Relaxed surfaces of Sr3Pu2O7 (Cmc21)

Miller indices refer to the conventional cell with roughly a = 21.2 Å, b = 6.0 Å, c = 6.1 Å. A slab's termination, or an adsorbate's site, needn't be the most stable one. Unless it was free, the lattice is the bulk crystal's, which may come from another functional.

A (100) slab with CO added as an adsorbate (1 C, 15 O, 4 Pu and 6 Sr atoms, net moment 16 μB), relaxed in r2SCAN+rVV10 with the first 14 atoms held:
26
Lattice="6.0083 0 0 0 6.1688 0 0 0 23.833" pbc="T T F"
O 2.079 1.866 6.506
O 3.929 4.951 6.506
Sr 4.37 1.188 6.653
Sr 1.638 4.273 6.653
O 5.664 2.747 8.066
O 0.345 5.831 8.066
Pu 1.475 1.541 8.536
Pu 4.533 4.626 8.536
O 3.377 0.389 8.937
O 2.631 3.473 8.937
O 0.859 1.226 10.666
Sr 4.455 1.849 10.666
O 5.149 4.31 10.666
Sr 1.554 4.933 10.666
O 3.275 0.325 12.281
O 2.683 3.371 12.329
Pu 1.503 1.537 12.739
Pu 4.511 4.612 12.788
O 5.705 2.673 13.219
O 0.342 5.852 13.187
O 3.914 4.981 14.755
Sr 4.636 1.143 14.903
Sr 1.54 4.466 14.925
O 2.313 2.008 15.075
C 1.203 1.803 15.797
O 0.923 0.579 16.009

A (100) slab with CO added as an adsorbate (1 C, 15 O, 4 Pu and 6 Sr atoms, net moment 16 μB), relaxed in r2SCAN+rVV10 with the first 14 atoms held:
26
Lattice="6.0083 0 0 0 6.1688 0 0 0 23.833" pbc="T T F"
O 2.079 1.866 6.506
O 3.929 4.951 6.506
Sr 4.37 1.188 6.653
Sr 1.638 4.273 6.653
O 5.664 2.747 8.066
O 0.345 5.831 8.066
Pu 1.475 1.541 8.536
Pu 4.533 4.626 8.536
O 3.377 0.389 8.937
O 2.631 3.473 8.937
O 0.859 1.226 10.666
Sr 4.455 1.849 10.666
O 5.149 4.31 10.666
Sr 1.554 4.933 10.666
O 3.318 0.283 12.345
O 2.731 3.403 12.276
Pu 4.503 4.609 12.743
Pu 1.495 1.527 12.787
O 5.651 2.737 13.156
O 0.3 5.763 13.204
O 2.092 1.929 14.768
Sr 4.454 1.417 14.921
Sr 1.362 4.261 14.894
O 3.655 5.105 15.059
C 4.733 4.56 15.655
O 5.472 5.409 16.24

A (100) slab (14 O, 4 Pu and 6 Sr atoms, net moment 16 μB), relaxed in r2SCAN+rVV10 with the first 14 atoms held:
24
Lattice="6.0083 0 0 0 6.1688 0 0 0 23.833" pbc="T T F"
O 2.079 1.866 6.506
O 3.929 4.951 6.506
Sr 4.37 1.188 6.653
Sr 1.638 4.273 6.653
O 5.664 2.747 8.066
O 0.345 5.831 8.066
Pu 1.475 1.541 8.536
Pu 4.533 4.626 8.536
O 3.377 0.389 8.937
O 2.631 3.473 8.937
O 0.859 1.226 10.666
Sr 4.455 1.849 10.666
O 5.149 4.31 10.666
Sr 1.554 4.933 10.666
O 3.379 0.393 12.398
O 2.629 3.479 12.396
Pu 1.477 1.543 12.797
Pu 4.534 4.627 12.798
O 5.664 2.746 13.266
O 0.345 5.834 13.27
Sr 4.371 1.187 14.679
Sr 1.638 4.273 14.681
O 2.081 1.871 14.827
O 3.929 4.95 14.826

A (100) slab (14 O, 4 Pu and 6 Sr atoms, net moment 16 μB), relaxed in HSE06+D4 with the first 14 atoms held:
24
Lattice="6.0083 0 0 0 6.1688 0 0 0 23.833" pbc="T T F"
O 2.079 1.866 6.506
O 3.929 4.951 6.506
Sr 4.37 1.188 6.653
Sr 1.638 4.273 6.653
O 5.664 2.747 8.066
O 0.345 5.831 8.066
Pu 1.475 1.541 8.536
Pu 4.533 4.626 8.536
O 3.377 0.389 8.937
O 2.631 3.473 8.937
O 0.859 1.226 10.666
Sr 4.455 1.849 10.666
O 5.149 4.31 10.666
Sr 1.554 4.933 10.666
O 3.364 0.367 12.357
O 2.644 3.452 12.357
Pu 1.475 1.53 12.765
Pu 4.533 4.615 12.766
O 5.668 2.741 13.236
O 0.34 5.826 13.236
Sr 4.364 1.174 14.617
Sr 1.644 4.258 14.617
O 2.079 1.842 14.763
O 3.929 4.926 14.764

A (100) slab with CO added as an adsorbate (1 C, 15 O, 4 Pu and 6 Sr atoms, net moment 16 μB), relaxed in HSE06+D4 with the first 14 atoms held:
26
Lattice="6.0083 0 0 0 6.1688 0 0 0 23.833" pbc="T T F"
O 2.079 1.866 6.506
O 3.929 4.951 6.506
Sr 4.37 1.188 6.653
Sr 1.638 4.273 6.653
O 5.664 2.747 8.066
O 0.345 5.831 8.066
Pu 1.475 1.541 8.536
Pu 4.533 4.626 8.536
O 3.377 0.389 8.937
O 2.631 3.473 8.937
O 0.859 1.226 10.666
Sr 4.455 1.849 10.666
O 5.149 4.31 10.666
Sr 1.554 4.933 10.666
O 3.262 0.313 12.244
O 2.702 3.346 12.288
Pu 1.514 1.536 12.708
Pu 4.517 4.612 12.756
O 5.757 2.7 13.222
O 0.346 5.866 13.17
O 3.917 4.967 14.688
Sr 4.654 1.138 14.861
Sr 1.544 4.452 14.883
O 2.308 1.957 15.023
C 1.227 1.785 15.785
O 0.914 0.578 16.005
